Relaxed structures: P-4m2 AlGaAs2(100) [zincblende (110)] on Fm-3m HoN(100)

3 cells of AlGaAs2(100) on 6 of HoN(100), with [011] along [011]; the film is strained by +4.9% and −1.3% in the plane and −0.7% along its normal. The learned potential PET-MAD placed the film on the substrate, for up to three pairs of terminations. DFT then relaxed up to 6 Å on each side of the interface, with the rest of the substrate held and the rest of the film rigid, and the same atoms of each slab alone.

The strained slab of P-4m2 AlGaAs2(100) [zincblende (110)] alone (18 Al, 36 As and 18 Ga atoms), relaxed in r2SCAN+rVV10:
72
Lattice="6.8509 0 0 0 10.2764 0 0 0 35.84" pbc="T T F"
As 0.736 0.772 6.786
As 3.02 4.197 6.786
As 5.304 7.623 6.786
Al 2.829 1.829 7.429
Al 5.113 5.254 7.429
Al 0.545 8.679 7.429
Ga 6.608 1.583 8.905
Ga 2.041 5.008 8.905
Ga 4.324 8.433 8.905
As 4.312 0.689 8.978
As 6.596 4.114 8.977
As 2.029 7.54 8.978
As 0.875 0.717 10.947
As 3.159 4.142 10.948
As 5.442 7.568 10.948
Al 3.172 1.612 10.976
Al 5.457 5.037 10.975
Al 0.889 8.462 10.976
As 4.307 0.708 12.952
Ga 6.6 1.596 12.953
As 6.59 4.133 12.952
Ga 2.032 5.021 12.953
As 2.023 7.559 12.952
Ga 4.316 8.447 12.953
As 0.895 0.691 14.937
Al 3.171 1.598 14.937
As 3.178 4.117 14.937
Al 5.454 5.023 14.937
As 5.462 7.542 14.937
Al 0.887 8.449 14.937
As 4.307 0.708 16.922
Ga 6.6 1.596 16.923
As 6.59 4.133 16.922
Ga 2.032 5.021 16.923
As 2.023 7.559 16.922
Ga 4.316 8.447 16.923
As 0.895 0.691 18.907
Al 3.171 1.598 18.907
As 3.178 4.117 18.907
Al 5.454 5.023 18.907
As 5.462 7.542 18.907
Al 0.887 8.449 18.907
As 4.307 0.708 20.892
Ga 6.6 1.596 20.893
As 6.59 4.133 20.892
Ga 2.032 5.021 20.893
As 2.023 7.559 20.892
Ga 4.316 8.447 20.893
As 0.895 0.691 22.877
Al 3.171 1.598 22.877
As 3.178 4.117 22.877
Al 5.454 5.023 22.877
As 5.462 7.542 22.877
Al 0.887 8.449 22.877
Ga 6.583 1.595 24.845
Ga 2.016 5.021 24.845
Ga 4.299 8.446 24.845
As 4.28 0.71 24.879
As 6.564 4.135 24.879
As 1.997 7.561 24.879
As 0.899 0.675 26.834
As 3.182 4.1 26.834
As 5.466 7.526 26.834
Al 3.176 1.58 26.936
Al 5.46 5.005 26.936
Al 0.893 8.431 26.936
Ga 6.256 1.831 28.364
Ga 1.689 5.256 28.364
Ga 3.973 8.682 28.364
As 4.169 0.769 29.047
As 6.452 4.195 29.047
As 1.885 7.62 29.047

The interface (18 Al, 36 As, 18 Ga, 60 Ho and 60 N atoms), relaxed in r2SCAN+rVV10:
192
Lattice="6.8509 0 0 0 10.2764 0 0 0 60.48" pbc="T T F"
Ho 1.713 1.711 6.87
Ho 5.138 1.711 6.87
N 3.421 3.423 6.912
N 6.847 3.423 6.912
Ho 1.713 5.136 6.87
Ho 5.138 5.136 6.87
N 3.421 6.848 6.912
N 6.847 6.848 6.912
Ho 1.713 8.562 6.87
Ho 5.138 8.562 6.87
N 3.421 10.274 6.912
N 6.847 10.274 6.912
N 1.709 1.713 9.246
N 5.134 1.713 9.246
N 1.709 5.138 9.246
N 5.134 5.138 9.246
N 1.709 8.563 9.246
N 5.134 8.563 9.246
Ho 0.002 0 9.265
Ho 3.428 0 9.265
Ho 0.002 3.425 9.265
Ho 3.428 3.425 9.265
Ho 0.002 6.851 9.265
Ho 3.428 6.851 9.265
N 0 0 11.734
N 3.425 0 11.734
Ho 1.713 1.713 11.734
Ho 5.138 1.713 11.734
N 0 3.425 11.734
N 3.425 3.425 11.734
Ho 1.713 5.138 11.734
Ho 5.138 5.138 11.734
N 0 6.851 11.734
N 3.425 6.851 11.734
Ho 1.713 8.564 11.734
Ho 5.138 8.564 11.734
Ho 0 0 14.156
Ho 3.425 0 14.156
N 1.713 1.713 14.156
N 5.138 1.713 14.156
Ho 0 3.425 14.156
Ho 3.425 3.425 14.156
N 1.713 5.138 14.156
N 5.138 5.138 14.156
Ho 0 6.851 14.156
Ho 3.425 6.851 14.156
N 1.713 8.564 14.156
N 5.138 8.564 14.156
N 0 0 16.578
N 3.425 0 16.578
Ho 1.713 1.713 16.578
Ho 5.138 1.713 16.578
N 0 3.425 16.578
N 3.425 3.425 16.578
Ho 1.713 5.138 16.578
Ho 5.138 5.138 16.578
N 0 6.851 16.578
N 3.425 6.851 16.578
Ho 1.713 8.564 16.578
Ho 5.138 8.564 16.578
Ho 0 0 19
Ho 3.425 0 19
N 1.713 1.713 19
N 5.138 1.713 19
Ho 0 3.425 19
Ho 3.425 3.425 19
N 1.713 5.138 19
N 5.138 5.138 19
Ho 0 6.851 19
Ho 3.425 6.851 19
N 1.713 8.564 19
N 5.138 8.564 19
N 0 0 21.422
N 3.425 0 21.422
Ho 1.713 1.713 21.422
Ho 5.138 1.713 21.422
N 0 3.425 21.422
N 3.425 3.425 21.422
Ho 1.713 5.138 21.422
Ho 5.138 5.138 21.422
N 0 6.851 21.422
N 3.425 6.851 21.422
Ho 1.713 8.564 21.422
Ho 5.138 8.564 21.422
Ho 0 0 23.844
Ho 3.425 0 23.844
N 1.713 1.713 23.844
N 5.138 1.713 23.844
Ho 0 3.425 23.844
Ho 3.425 3.425 23.844
N 1.713 5.138 23.844
N 5.138 5.138 23.844
Ho 0 6.851 23.844
Ho 3.425 6.851 23.844
N 1.713 8.564 23.844
N 5.138 8.564 23.844
N 3.451 3.441 26.24
Ho 1.708 8.556 26.215
Ho 1.707 1.702 26.263
Ho 5.132 1.73 26.259
N 6.833 3.421 26.28
Ho 1.732 5.149 26.279
Ho 5.135 5.131 26.271
N 0.027 6.882 26.289
N 3.41 6.874 26.332
Ho 5.136 8.556 26.299
N 0.029 10.259 26.3
N 3.388 10.255 26.303
N 1.751 1.78 28.495
N 5.108 8.678 28.532
N 5.117 1.692 28.59
Ho 0.034 3.422 28.633
N 5.181 5.129 28.557
N 1.687 5.161 28.554
Ho 3.435 0.043 28.664
Ho 6.768 0.061 28.697
Ho 3.417 3.423 28.65
Ho 6.848 6.777 28.681
Ho 3.497 6.816 28.776
N 1.721 8.475 29.148
Ga 1.282 8.462 31.089
As 1.145 0.657 31.438
As 5.701 7.363 31.356
As 3.481 3.997 31.527
Ga 3.291 1.631 31.997
Ga 5.604 5.048 32.015
As 2.371 7.425 33.256
Al 4.701 8.201 33.417
As 4.736 0.453 33.515
Al 0.157 1.377 33.529
Al 2.401 4.931 33.494
As 0.189 3.886 33.556
As 5.833 7.383 35.448
Ga 1.307 8.239 35.375
As 1.282 0.494 35.499
Ga 3.554 1.432 35.486
As 3.547 3.972 35.46
Ga 5.836 4.867 35.496
As 4.711 0.524 37.446
Al 0.136 1.431 37.446
As 0.144 3.95 37.446
Al 2.42 4.857 37.446
As 2.427 7.375 37.446
Al 4.703 8.282 37.446
As 1.272 0.541 39.431
Ga 3.565 1.429 39.431
As 3.556 3.967 39.431
Ga 5.849 4.854 39.431
As 5.839 7.392 39.431
Ga 1.281 8.28 39.431
As 4.711 0.524 41.416
Al 0.136 1.431 41.416
As 0.144 3.95 41.416
Al 2.42 4.857 41.416
As 2.427 7.375 41.416
Al 4.703 8.282 41.416
As 1.272 0.541 43.401
Ga 3.565 1.429 43.401
As 3.556 3.967 43.401
Ga 5.849 4.854 43.401
As 5.839 7.392 43.401
Ga 1.281 8.28 43.401
As 4.711 0.524 45.386
Al 0.136 1.431 45.386
As 0.144 3.95 45.386
Al 2.42 4.857 45.386
As 2.427 7.375 45.386
Al 4.703 8.282 45.386
As 1.272 0.541 47.371
Ga 3.565 1.429 47.372
As 3.556 3.967 47.371
Ga 5.849 4.854 47.372
As 5.839 7.392 47.371
Ga 1.281 8.28 47.372
Al 0.135 1.447 49.346
Al 2.419 4.873 49.346
Al 4.702 8.298 49.346
As 4.698 0.549 49.366
As 0.131 3.974 49.366
As 2.414 7.4 49.366
As 1.279 0.521 51.338
As 3.563 3.947 51.338
As 5.846 7.372 51.338
Ga 3.572 1.413 51.414
Ga 5.856 4.838 51.414
Ga 1.289 8.264 51.414
Al 6.645 1.653 52.89
Al 2.078 5.078 52.89
Al 4.361 8.503 52.89
As 4.55 0.597 53.532
As 6.834 4.022 53.532
As 2.267 7.447 53.532

The strained slab of P-4m2 AlGaAs2(100) [zincblende (110)] alone (18 Al, 36 As and 18 Ga atoms), relaxed in r2SCAN+rVV10:
72
Lattice="6.8509 0 0 0 10.2764 0 0 0 35.84" pbc="T T F"
As 1.147 0.649 6.802
As 3.431 4.075 6.802
As 5.714 7.501 6.801
Ga 3.235 1.71 7.474
Ga 5.519 5.135 7.474
Ga 0.952 8.56 7.474
Al 0.155 1.459 8.908
Al 2.438 4.884 8.908
Al 4.722 8.31 8.908
As 4.724 0.553 9.001
As 0.157 3.979 9.001
As 2.441 7.404 9.001
As 1.258 0.583 10.953
Ga 3.56 1.473 10.992
As 3.542 4.009 10.953
Ga 5.844 4.899 10.992
As 5.825 7.434 10.953
Ga 1.277 8.324 10.992
As 4.718 0.567 12.959
Al 0.142 1.474 12.959
As 0.15 3.993 12.959
Al 2.426 4.899 12.959
As 2.434 7.418 12.959
Al 4.71 8.325 12.959
As 1.279 0.584 14.944
Ga 3.571 1.472 14.945
As 3.562 4.009 14.944
Ga 5.855 4.897 14.945
As 5.846 7.435 14.944
Ga 1.288 8.323 14.945
As 4.718 0.567 16.929
Al 0.142 1.474 16.929
As 0.15 3.993 16.929
Al 2.426 4.899 16.929
As 2.434 7.418 16.929
Al 4.71 8.325 16.929
As 1.279 0.584 18.914
Ga 3.571 1.472 18.915
As 3.562 4.009 18.914
Ga 5.855 4.897 18.915
As 5.846 7.435 18.914
Ga 1.288 8.323 18.915
As 4.718 0.567 20.899
Al 0.142 1.474 20.899
As 0.15 3.993 20.899
Al 2.426 4.899 20.899
As 2.434 7.418 20.899
Al 4.71 8.325 20.899
As 1.279 0.584 22.884
Ga 3.571 1.472 22.885
As 3.562 4.009 22.884
Ga 5.855 4.897 22.885
As 5.846 7.435 22.884
Ga 1.288 8.323 22.885
As 4.704 0.591 24.88
Al 0.142 1.49 24.86
As 0.137 4.017 24.88
Al 2.425 4.915 24.86
As 2.421 7.442 24.88
Al 4.709 8.341 24.86
As 1.286 0.564 26.851
Ga 3.579 1.456 26.927
As 3.569 3.989 26.851
Ga 5.862 4.881 26.927
As 5.853 7.415 26.851
Ga 1.295 8.307 26.927
Al 6.651 1.695 28.403
Al 2.084 5.121 28.403
Al 4.368 8.546 28.403
As 4.557 0.639 29.045
As 6.84 4.065 29.045
As 2.273 7.49 29.045
